Relaxed crystal structures

Bi2Se2S (Pnma), relaxed in HSE06+D3:
{"group": "Pnma", "cell": {"a": 11.324, "b": 4.016, "c": 11.169}, "sites": [["Bi", "4c", 0.0097, 0.25, 0.1668], ["Bi", "4c", 0.3333, 0.25, 0.9644], ["Se", "4c", 0.0526, 0.25, 0.6334], ["Se", "4c", 0.2255, 0.25, 0.2978], ["S", "4c", 0.3798, 0.25, 0.5551]]}

Bi3InS6 (R3m), relaxed in HSE06+D3:
{"group": "R3m", "cell": {"a": 3.917, "c": 53.787}, "sites": [["Bi", "3a", 0, 0, 0], ["Bi", "3a", 0, 0, 0.1014], ["Bi", "3a", 0, 0, 0.5038], ["In", "3a", 0, 0, 0.6008], ["S", "3a", 0, 0, 0.1973], ["S", "3a", 0, 0, 0.2986], ["S", "3a", 0, 0, 0.4077], ["S", "3a", 0, 0, 0.6935], ["S", "3a", 0, 0, 0.8024], ["S", "3a", 0, 0, 0.9131]]}

Bi3InS6 (P21/m), relaxed in HSE06+D3:
{"group": "P2_1/m", "cell": {"a": 11.529, "b": 3.869, "c": 10.265, "beta": 92.19}, "sites": [["In", "2e", 0.0213, 0.25, 0.162], ["Bi", "2e", 0.5113, 0.25, 0.3235], ["Bi", "2e", 0.3306, 0.25, 0.9626], ["Bi", "2e", 0.8366, 0.25, 0.5333], ["S", "2e", 0.0423, 0.25, 0.6604], ["S", "2e", 0.5449, 0.25, 0.8719], ["S", "2e", 0.2112, 0.25, 0.2976], ["S", "2e", 0.7145, 0.25, 0.2105], ["S", "2e", 0.372, 0.25, 0.5483], ["S", "2e", 0.8774, 0.25, 0.9718]]}

Sr2SeBr2 (P-3m1), relaxed in HSE06+D3:
{"group": "P-3m1", "cell": {"a": 4.457, "c": 9.429}, "sites": [["Sr", "2d", "1/3", "2/3", 0.1872], ["Se", "1a", 0, 0, 0], ["Br", "2d", "1/3", "2/3", 0.6486]]}

Bi3SbTe6 (P21/m), relaxed in HSE06+D3:
{"group": "P2_1/m", "cell": {"a": 12.762, "b": 4.246, "c": 12.808, "beta": 109.64}, "sites": [["Bi", "2e", 0.0432, 0.25, 0.3331], ["Bi", "2e", 0.4202, 0.25, 0.8589], ["Bi", "2e", 0.6533, 0.25, 0.5704], ["Sb", "2e", 0.8155, 0.25, 0.0126], ["Te", "2e", 0.0262, 0.25, 0.8861], ["Te", "2e", 0.2322, 0.25, 0.2508], ["Te", "2e", 0.3878, 0.25, 0.0795], ["Te", "2e", 0.433, 0.25, 0.6135], ["Te", "2e", 0.7596, 0.25, 0.2091], ["Te", "2e", 0.8651, 0.25, 0.501]]}

Bi3SbTe6 (R3m), relaxed in HSE06+D3:
{"group": "R3m", "cell": {"a": 4.289, "c": 60.079}, "sites": [["Bi", "3a", 0, 0, 0], ["Bi", "3a", 0, 0, 0.1013], ["Bi", "3a", 0, 0, 0.5018], ["Sb", "3a", 0, 0, 0.6014], ["Te", "3a", 0, 0, 0.1972], ["Te", "3a", 0, 0, 0.2997], ["Te", "3a", 0, 0, 0.4059], ["Te", "3a", 0, 0, 0.6954], ["Te", "3a", 0, 0, 0.8016], ["Te", "3a", 0, 0, 0.9074]]}

YBiTe3 (R3m), relaxed in HSE06+D3:
{"group": "R3m", "cell": {"a": 4.278, "c": 30.313}, "sites": [["Y", "3a", 0, 0, 0], ["Bi", "3a", 0, 0, 0.1997], ["Te", "3a", 0, 0, 0.3879], ["Te", "3a", 0, 0, 0.6045], ["Te", "3a", 0, 0, 0.811]]}

GeSeS (P21/c), relaxed in HSE06+D3:
{"group": "P2_1/c", "cell": {"a": 6.151, "b": 8.148, "c": 5.97, "beta": 101.1}, "sites": [["Ge", "4e", 0.131, 0.1389, 0.135], ["Se", "4e", 0.2528, 0.6127, 0.5062], ["S", "4e", 0.2599, 0.1325, 0.5076]]}

GeSeS (P21/c), relaxed in HSE06+D3:
{"group": "P2_1/c", "cell": {"a": 6.975, "b": 16.07, "c": 11.418, "beta": 90.4}, "sites": [["Ge", "4e", 0.3454, 0.1492, 0.2199], ["Ge", "4e", 0.1694, 0.1551, 0.7778], ["Ge", "4e", 0.8424, 0.01, 0.6999], ["Ge", "4e", 0.6754, 0.3005, 0.2705], ["S", "4e", 0.6605, 0.1707, 0.2067], ["Se", "4e", 0.2742, 0.0272, 0.1134], ["Se", "4e", 0.2351, 0.1106, 0.4066], ["S", "4e", 0.1791, 0.2521, 0.136], ["Se", "4e", 0.4294, 0.3288, 0.4047], ["Se", "4e", 0.9179, 0.3231, 0.4096], ["S", "4e", 0.6917, 0.3824, 0.1156], ["S", "4e", 0.1586, 0.4701, 0.1958]]}

GeS2 (P21/c), relaxed in HSE06+D3:
{"group": "P2_1/c", "cell": {"a": 6.097, "b": 7.876, "c": 5.961, "beta": 103.46}, "sites": [["Ge", "4e", 0.1323, 0.1366, 0.1335], ["S", "4e", 0.237, 0.6098, 0.5088], ["S", "4e", 0.2659, 0.1292, 0.5114]]}
